Relaxed structures: amorphous Co60Fe21Nb12Ta7

A learned potential made each cell by melting and quenching, and DFT then relaxed it at 0 K.

A cell of the glass, with its volume free (Co59Fe21Nb12Ta7), relaxed in r2SCAN:
99
Lattice="10.7386 0 0 0 10.7386 0 0 0 10.7386" pbc="T T T"
Co 4.44 9.304 0.115
Co 6.787 3.257 0.21
Co 4.488 4.964 0.225
Co 9.794 5.161 0.288
Fe 1.777 9.859 0.278
Co 8.611 9.606 0.388
Co 2.607 3.574 0.687
Co 8.421 1.351 0.941
Co 2.737 7.598 0.911
Nb 0.025 7.597 1.036
Ta 0.329 2.527 1.345
Co 5.155 7.103 1.316
Fe 3.109 1.344 1.401
Co 5.669 0.944 1.529
Co 0.869 5.002 1.797
Fe 10.443 10.517 1.754
Fe 7.92 7.303 1.861
Ta 8.517 3.953 2.088
Co 6.355 5.253 2.113
Co 3.444 9.982 2.058
Nb 4.929 3.226 2.172
Nb 5.858 9.315 2.399
Co 8.086 10.291 2.528
Nb 3.368 5.48 2.743
Co 1.43 9.029 2.657
Co 2.321 3.094 3.006
Fe 9.738 6.003 2.978
Co 9.822 8.552 3.022
Co 3.649 7.908 3.172
Ta 7.22 1.739 3.348
Co 9.735 1.779 3.265
Nb 1.497 0.754 3.589
Co 1.204 6.779 3.583
Fe 4.536 0.785 3.656
Co 5.717 6.9 3.699
Ta 0.235 3.968 4.115
Co 6.475 3.973 4.089
Co 7.54 8.481 4.079
Co 7.829 5.816 4.205
Co 4.209 3.031 4.537
Co 3.094 9.707 4.484
Nb 9.384 10.515 4.617
Co 6.648 0.022 4.913
Co 8.647 3.254 5
Co 2.472 4.777 5.038
Co 0.972 8.809 4.973
Ta 9.527 7.612 5.248
Co 2.05 2.405 5.31
Fe 2.919 7.169 5.295
Nb 5.265 8.811 5.435
Ta 4.92 5.348 5.547
Co 10.514 1.782 5.741
Co 0.686 6.139 5.916
Nb 6.218 2.452 6.065
Co 7.024 6.999 6.119
Nb 3.906 0.781 6.16
Fe 9.272 5.253 6.22
Fe 1.383 10.732 6.267
Co 7.724 9.201 6.487
Co 8.342 0.954 6.67
Co 7.14 4.646 6.675
Co 3.578 3.527 6.807
Fe 0.883 3.749 6.884
Co 3.069 8.99 6.859
Fe 9.934 9.928 7.136
Fe 4.775 7.1 7.336
Fe 0.89 8.115 7.272
Fe 6.257 0.162 7.442
Fe 9.122 3.106 7.471
Co 2.119 1.848 7.678
Nb 2.648 5.878 7.709
Co 9.268 7.399 7.747
Co 10.651 1.341 8.129
Co 4.649 1.981 8.275
Co 7.034 2.536 8.532
Co 6.917 6.986 8.469
Co 5.411 8.987 8.49
Nb 5.398 4.575 8.551
Nb 10.61 5.445 8.55
Co 1.435 10.175 8.606
Co 7.877 9.223 8.772
Fe 8.126 4.926 8.875
Co 3.776 10.679 8.885
Co 8.552 0.755 9.089
Co 2.967 3.726 9.073
Fe 2.986 8.338 9.135
Co 10.152 9.308 9.447
Co 0.698 3.292 9.479
Co 0.87 7.549 9.536
Co 4.731 6.968 9.761
Fe 2.177 1.454 9.975
Ta 6.261 0.311 10.054
Fe 9.135 2.987 10.08
Co 8.819 7.225 10.112
Co 10.589 0.736 10.38
Co 4.587 2.371 10.46
Fe 2.009 5.637 10.462
Co 6.63 8.353 10.616
Fe 6.822 5.834 10.69

A cell of the glass, with its volume free (Co61Fe21Nb12Ta7), relaxed in r2SCAN:
101
Lattice="10.7873 0 0 0 10.7873 0 0 0 10.7873" pbc="T T T"
Fe 8.269 3.088 0.278
Co 1.252 4.975 0.318
Co 10.671 9.403 0.368
Nb 1.97 2.403 0.55
Nb 4.184 4.509 0.651
Co 0.539 7.111 0.657
Co 6.435 8.665 0.68
Co 8.937 7.602 0.811
Co 4.393 1.656 0.898
Ta 6.957 5.544 0.891
Fe 6.519 0.462 1.216
Co 2.964 6.835 1.175
Fe 10.519 3.274 1.593
Fe 4.363 9.996 1.625
Co 6.28 2.899 1.781
Nb 8.658 9.847 1.802
Co 0.369 0.736 2.018
Co 8.605 1.584 1.97
Co 5.211 7.031 1.969
Nb 1.758 9.229 2.117
Co 10.063 5.711 2.155
Co 1.999 4.399 2.342
Co 2.893 0.813 2.508
Co 8.449 4.084 2.491
Co 10.289 8.15 2.743
Co 3.93 3.09 2.866
Fe 6.056 9.162 3.019
Co 6.009 4.769 3.12
Ta 7.806 7.166 3.11
Co 5.277 1.025 3.193
Nb 1.398 6.491 3.308
Co 3.558 7.975 3.27
Co 1.49 2.445 3.366
Co 3.876 5.519 3.445
Co 7.521 0.122 3.733
Co 7.214 2.409 3.847
Co 10.085 10.414 3.826
Co 0.091 4.303 4.106
Fe 1.467 0.156 4.271
Nb 9.781 2.083 4.253
Co 9.83 6.458 4.499
Nb 4.002 9.853 4.643
Fe 7.784 4.677 4.668
Fe 3.534 1.725 4.839
Nb 5.529 7.075 4.862
Fe 0.851 8.529 4.901
Co 9.019 8.758 4.866
Co 5.311 3.265 4.966
Fe 2.485 4.203 4.957
Fe 2.929 7.056 5.414
Fe 6.797 9.233 5.434
Co 5.961 0.845 5.526
Co 1.404 1.871 5.805
Co 0.879 5.937 5.837
Co 7.906 6.837 5.848
Co 8.429 0.284 5.853
Co 7.761 2.583 6.093
Fe 4.615 5.113 6.209
Co 9.551 4.725 6.275
Fe 10.676 10.45 6.315
Co 2.247 10.147 6.435
Co 10.022 2.07 6.741
Co 10.12 7.468 6.656
Co 6.889 4.756 6.832
Co 3.289 3.136 7.039
Co 5.093 9.563 6.999
Co 3.995 0.867 7.14
Co 0.814 3.729 7.052
Fe 2.567 5.465 7.297
Fe 1.412 8.118 7.473
Co 6.301 6.845 7.638
Nb 8.327 8.902 7.563
Co 6.832 0.27 7.747
Nb 5.759 2.639 7.677
Nb 3.975 7.521 7.768
Co 8.649 6.088 7.992
Co 9.207 0.562 8.191
Ta 1.556 1.391 8.369
Nb 8.673 3.325 8.435
Ta 0.396 5.785 8.52
Co 4.595 4.81 8.622
Co 3.054 9.809 8.613
Co 0.242 9.918 8.745
Fe 6.08 8.772 9.057
Fe 2.293 3.956 9.17
Co 6.866 4.932 9.271
Co 3.826 2.307 9.421
Co 10.013 7.838 9.359
Fe 0.042 3.254 9.586
Ta 5.071 0.19 9.696
Co 2.74 6.256 9.681
Co 7.639 7.223 9.726
Co 7.524 1.154 9.887
Co 1.719 8.344 9.885
Co 8.327 9.728 9.984
Co 5.231 6.638 10.095
Co 6.012 2.919 10.229
Ta 10.169 1.024 10.499
Ta 9.435 5.366 10.506
Fe 3.971 8.524 10.569
Fe 2.288 10.674 10.725

A cell of the glass, with its volume free (Co59Fe21Nb12Ta7), relaxed in r2SCAN:
99
Lattice="10.7312 0 0 0 10.7312 0 0 0 10.7312" pbc="T T T"
Nb 5.787 8.669 0.041
Co 7.331 0.529 0.112
Fe 1.734 8.596 0.392
Co 6.109 2.516 0.546
Fe 8.607 2.641 0.509
Co 10.282 4.204 0.928
Co 0.572 2.009 0.958
Nb 8.137 6.896 1.101
Fe 0.124 6.401 1.218
Co 9.535 0.501 1.304
Ta 3.48 1.695 1.382
Co 4.446 4.171 1.356
Co 10.252 8.857 1.369
Co 5.57 0.117 1.648
Fe 5.405 6.401 1.599
Co 7.095 4.323 1.7
Nb 2.716 6.247 1.73
Co 1.406 10.576 1.692
Fe 7.845 9.637 2.077
Fe 1.707 3.823 2.282
Nb 3.674 9.309 2.285
Co 7.667 1.476 2.478
Co 5.571 2.408 2.771
Co 1.36 8.184 2.761
Co 6.028 8.409 2.846
Co 9.091 5.106 2.946
Ta 9.863 2.638 3.028
Co 1.531 1.54 3.258
Co 7.036 6.276 3.35
Co 0.51 5.492 3.474
Ta 9.687 7.508 3.501
Co 4.246 7.03 3.619
Co 3.983 0.687 3.739
Co 3.416 3.121 3.696
Fe 5.098 4.806 3.67
Nb 10.032 10.311 3.666
Co 7.389 3.738 3.991
Co 1.945 10.123 4.221
Nb 6.446 10.618 4.181
Co 2.663 5.419 4.275
Co 7.792 8.506 4.637
Co 1.208 3.455 4.666
Co 4.254 9.086 4.703
Co 8.22 1.627 4.923
Fe 1.462 7.826 5.016
Ta 5.434 2.5 5.189
Co 10.724 1.369 5.317
Co 9.649 3.649 5.296
Co 5.978 7.14 5.251
Ta 8.35 5.748 5.537
Nb 2.541 1.539 5.8
Co 9.957 7.946 5.889
Co 8.781 10.239 5.894
Co 5.817 4.968 6.002
Co 4.687 0.347 6.131
Fe 3.317 4.114 6.106
Nb 0.693 5.571 6.156
Co 0.563 9.938 6.201
Nb 3.711 6.707 6.345
Co 7.477 3.357 6.505
Fe 5.906 9.088 6.477
Ta 2.916 9.372 6.696
Co 0.668 3.179 7.014
Co 7.756 7.877 6.996
Nb 6.91 0.775 7.207
Co 9.317 1.837 7.184
Co 5.022 2.503 7.583
Co 9.345 4.188 7.656
Co 1.144 7.583 7.672
Fe 0.772 0.898 7.919
Fe 9.551 6.572 7.887
Co 7.307 5.509 7.953
Nb 9.675 9.365 8.083
Co 2.571 2.989 8.225
Fe 4.938 4.812 8.166
Co 2.556 5.358 8.161
Co 5.613 7.248 8.247
Fe 3.465 0.85 8.26
Co 4.695 9.65 8.418
Co 7.074 9.545 8.729
Co 1.721 9.645 8.876
Ta 7.242 3.047 9.016
Co 0.296 5.152 9.041
Fe 3.428 7.875 9.187
Co 8.991 0.833 9.315
Co 7.851 7.368 9.344
Fe 10.436 2.738 9.433
Fe 5.333 0.829 9.776
Co 4.353 3.168 9.86
Co 2.051 1.329 10.022
Co 8.832 5.079 9.995
Co 1.764 6.577 10.045
Fe 10.359 7.674 9.959
Co 4.113 5.818 10.211
Fe 6.398 5.351 10.262
Fe 0.17 10.538 10.293
Fe 8.599 9.318 10.524
Nb 2.057 4.007 10.554
Co 3.521 10.126 10.608

A cell of the glass, with its volume free (Co61Fe21Nb12Ta7), relaxed in r2SCAN:
101
Lattice="10.7733 0 0 0 10.7733 0 0 0 10.7733" pbc="T T T"
Co 7.628 7.141 0.081
Co 5.225 2.833 0.152
Ta 2.51 0.052 0.354
Fe 1.088 2.358 0.548
Nb 5.106 7.133 0.508
Fe 2.563 8.279 0.528
Nb 6.878 9.675 0.473
Co 9.52 2.464 0.725
Co 9.01 5.064 0.849
Co 4.894 0.638 0.98
Co 0.407 9.111 1.117
Co 7.134 1.488 1.196
Co 2.295 4.451 1.276
Co 0.554 6.202 1.414
Co 3.31 2.41 1.548
Co 5.069 4.62 1.568
Nb 9.116 0.072 1.818
Fe 0.014 3.874 2.15
Fe 7.157 5.783 2.068
Co 2.997 6.529 2.062
Nb 9.06 7.857 2.054
Co 4.333 9.181 2.062
Co 0.978 0.655 2.205
Co 6.619 8.202 2.351
Co 5.513 2.317 2.702
Nb 8.158 3.24 2.747
Co 2.145 9.288 2.836
Co 3.473 0.626 2.976
Co 5.996 10.591 3.013
Co 5.083 6.522 3.166
Co 9.713 5.719 3.268
Fe 0.789 7.454 3.27
Co 1.701 2.6 3.48
Co 1.449 5.154 3.541
Co 10.546 9.662 3.478
Ta 3.82 4.13 3.616
Co 10.261 1.583 3.777
Co 7.947 0.92 3.931
Co 6.273 4.538 3.905
Co 7.843 9.383 4.104
Co 7.436 6.871 4.212
Co 5.441 8.451 4.367
Co 1.539 0.262 4.585
Co 10.51 3.751 4.59
Ta 3.08 6.877 4.723
Co 3.555 9.786 4.692
Fe 9.516 7.869 4.826
Co 3.653 1.858 4.981
Ta 6.347 2.332 5.044
Fe 8.374 4.793 4.969
Co 1.239 8.641 5.26
Co 10 10.537 5.495
Co 5.6 10.636 5.482
Fe 2.191 4.085 5.62
Nb 0.351 6.045 5.745
Fe 5.712 6.099 5.711
Fe 8.965 2.241 5.817
Co 4.724 3.942 6.046
Co 7.852 0.065 6.263
Nb 0.834 1.992 6.279
Nb 7.061 8.391 6.425
Co 3.323 0.348 6.75
Co 8.512 6.348 6.699
Nb 4.196 8.362 6.792
Co 9.771 4.217 6.923
Co 1.267 10.114 7
Co 5.221 1.751 7.143
Nb 7.262 4.036 7.287
Ta 9.992 8.584 7.313
Co 3.095 2.709 7.357
Nb 3.549 5.486 7.545
Co 1.746 7.486 7.452
Co 7.532 1.618 7.888
Co 1.235 4.396 7.87
Co 5.477 10.335 7.889
Fe 9.923 0.312 7.99
Co 10.561 6.258 8.268
Fe 6.097 6.22 8.361
Co 7.788 9.959 8.489
Fe 1.533 1.033 8.726
Co 5.236 3.468 8.716
Co 8.261 7.526 8.713
Fe 2.927 9.682 8.661
Ta 10.107 2.754 8.913
Co 6.108 8.393 9.04
Co 3.808 7.522 9.142
Co 3.929 1.133 9.194
Fe 8.61 5.228 9.153
Fe 0.838 8.971 9.421
Co 6.171 0.981 9.67
Ta 2.666 3.326 9.697
Nb 1.877 6.22 9.885
Fe 8.505 0.807 10.06
Fe 7.626 3.063 10.106
Co 4.163 5.174 10.112
Fe 9.319 9.266 10.189
Co 4.596 9.641 10.233
Co 0.167 4.496 10.412
Co 6.556 5.011 10.432
Fe 10.043 6.982 10.423
Fe 0.012 0.41 10.487
